Relaxed structures: R-3m KLaO2(0001) on R-3m RbNdO2(0001)

2 cells of KLaO2(0001) on 2 of RbNdO2(0001), with [11-20] along [11-20]; the film is strained by −1.9% and −1.9% in the plane and +1.3% along its normal. The learned potential PET-MAD placed the film on the substrate, for up to three pairs of terminations. DFT then relaxed up to 6 Å on each side of the interface, with the rest of the substrate held and the rest of the film rigid, and the same atoms of each slab alone.

The interface (6 K, 6 La, 6 Nd, 24 O and 6 Rb atoms), relaxed in r2SCAN+rVV10:
48
Lattice="-1.8169 3.147 0 -5.4508 -3.147 0 0 0 51.2" pbc="T T F"
Rb -3.839 -0.118 6.618
O -1.933 -1.114 8.412
O -5.401 -1.018 8.606
Nd -1.825 1.049 9.559
Nd -3.653 -2.105 9.82
O -0.07 -0.039 10.903
O -3.596 0.025 10.997
Rb -5.451 -1.049 12.969
Rb -1.817 -1.049 12.969
O -3.634 -2.098 15.034
O -1.817 1.049 15.034
Nd -3.634 0 16.228
Nd 0 0 16.228
O -5.451 -1.049 17.422
O -1.817 -1.049 17.422
Rb -3.634 -2.098 19.488
Rb -1.817 1.049 19.488
O -3.621 0.001 21.579
O -1.822 3.138 21.566
Nd -5.45 -1.055 22.761
Nd -3.626 2.095 22.766
O -5.46 1.038 23.951
O -1.798 1.053 23.979
K -5.45 -3.144 25.955
Rb -3.635 -0.011 25.955
O -1.8 1.053 27.942
O -5.464 1.035 27.974
La -5.454 -1.056 29.196
La -3.63 2.095 29.186
O -3.623 0 30.422
O -1.825 3.136 30.436
K -5.449 1.042 32.32
K -1.815 1.042 32.32
O -5.449 -1.055 34.213
O -3.632 2.092 34.213
La -3.631 -0.007 35.444
La -1.814 3.14 35.444
O -5.448 1.041 36.676
O -1.814 1.041 36.676
K -5.449 -1.056 38.568
K -3.632 2.091 38.568
O -7.223 0.017 40.396
O -3.691 -0.042 40.483
La -1.823 1.036 41.558
La -5.441 1.047 41.819
O -3.571 2.122 42.785
O -5.555 -1.119 42.976
K -1.981 3.041 44.56

The strained slab of R-3m KLaO2(0001) alone (6 K, 6 La and 12 O atoms), relaxed in r2SCAN+rVV10:
24
Lattice="-1.8169 3.147 0 -5.4508 -3.147 0 0 0 32" pbc="T T F"
K -7.087 0.092 6.917
O -1.682 1.114 8.422
O -5.521 0.996 8.65
La -3.64 2.082 9.604
La -5.441 -1.055 9.897
O -3.559 0.031 10.929
O -1.874 3.102 11.035
K -5.45 1.038 12.877
K -1.816 1.038 12.877
O -5.45 -1.059 14.77
O -3.633 2.088 14.77
La -3.632 -0.011 16.001
La -1.815 3.136 16.001
O -5.449 1.037 17.232
O -1.815 1.037 17.232
K -5.45 -1.06 19.125
K -3.633 2.087 19.125
O -7.224 0.013 20.952
O -3.692 -0.046 21.04
La -1.824 1.032 22.115
La -5.443 1.043 22.376
O -3.572 2.118 23.341
O -5.556 -1.123 23.532
K -1.982 3.037 25.116
